Relaxed structures: In0.5Ga0.5As0.0625Sb0.9375/In0.0625Al0.9375As0.375Sb0.625 on In0.125Al0.875Sb(001)

Each layer is strained to the substrate's lattice, and an alloy is one quasirandom cell.

A superlattice of the two layers (Al22As9Ga12In14Sb39), relaxed in r2SCAN:
96
Lattice="8.7823 0 0 0 8.7823 0 0 0 36.4458" pbc="T T T"
Ga 0.04 4.457 0.704
Ga 4.365 4.39 0.81
In 0.111 8.727 0.843
Ga 4.267 0.013 0.863
Sb 6.617 4.408 2.187
Sb 2.18 4.336 2.286
Sb 6.48 8.768 2.302
As 2.297 0.076 2.381
Ga 2.226 2.138 3.798
In 6.581 2.233 3.923
In 2.243 6.659 3.881
In 6.545 6.547 3.957
Sb 0.143 2.175 5.416
Sb 4.27 2.279 5.497
Sb 0.021 6.607 5.552
Sb 4.371 6.491 5.675
In 0.044 0.046 7.2
In 4.355 0.048 7.188
In 0.05 4.348 7.166
Ga 4.33 4.332 7.174
Sb 6.484 4.286 8.721
Sb 6.589 0.109 8.835
Sb 2.29 4.385 8.84
Sb 2.201 8.779 8.949
Ga 2.223 2.225 10.368
Ga 6.547 2.222 10.377
Ga 2.232 6.55 10.382
In 6.553 6.566 10.38
Sb 0.006 2.286 11.814
Sb 4.372 2.184 11.916
Sb 0.111 6.5 11.934
Sb 4.28 6.619 12.029
Ga 0.042 4.347 13.443
Ga 4.363 4.364 13.409
In 0.12 0.049 13.503
Ga 4.27 0.053 13.528
Sb 6.572 4.38 14.855
Sb 6.494 0.008 14.961
As 2.294 0.128 15.047
Sb 2.228 4.281 14.957
Ga 2.263 2.135 16.53
In 2.242 6.662 16.469
In 6.534 2.229 16.623
In 6.547 6.55 16.594
Sb 0.126 2.261 18.084
Sb 0.044 6.518 18.167
Sb 4.273 2.188 18.276
Sb 4.348 6.581 18.296
In 0.035 0.025 19.733
Al 0.067 4.368 19.703
Al 4.332 4.394 19.798
Al 4.351 8.764 19.798
Sb 6.621 4.391 21.198
Sb 6.527 8.774 21.309
Sb 2.164 4.405 21.361
Sb 2.249 8.761 21.428
Al 6.588 2.216 22.741
Al 6.679 6.561 22.789
Al 2.196 2.205 22.875
Al 2.085 6.571 22.939
Sb 4.448 2.205 24.318
Sb 8.729 2.193 24.31
Sb 4.44 6.573 24.282
As 8.713 6.581 24.257
Al 8.658 4.516 25.688
Al 8.655 8.65 25.689
Al 4.529 4.404 25.801
Al 4.527 8.766 25.803
Sb 2.177 4.427 27.097
As 6.62 4.427 27.144
Sb 2.16 8.745 27.124
As 6.632 8.745 27.162
Al 6.685 2.209 28.398
Al 2.075 2.211 28.55
Al 6.596 6.574 28.488
Al 2.196 6.57 28.645
As 8.726 2.291 29.817
As 8.74 6.495 29.804
Sb 4.427 2.19 29.887
As 4.438 6.586 29.852
Al 8.732 4.406 31.176
In 8.744 8.775 31.205
Al 4.429 4.527 31.263
Al 4.426 8.64 31.276
Sb 2.169 4.438 32.68
Sb 6.602 4.443 32.805
Sb 2.251 8.733 32.799
Sb 6.527 8.726 32.888
Al 2.221 2.23 34.174
Al 6.551 2.209 34.266
Al 2.079 6.547 34.322
Al 6.696 6.569 34.438
Sb 0.028 2.259 35.668
Sb 4.351 2.2 35.772
As 0.045 6.524 35.757
Sb 4.338 6.592 35.796
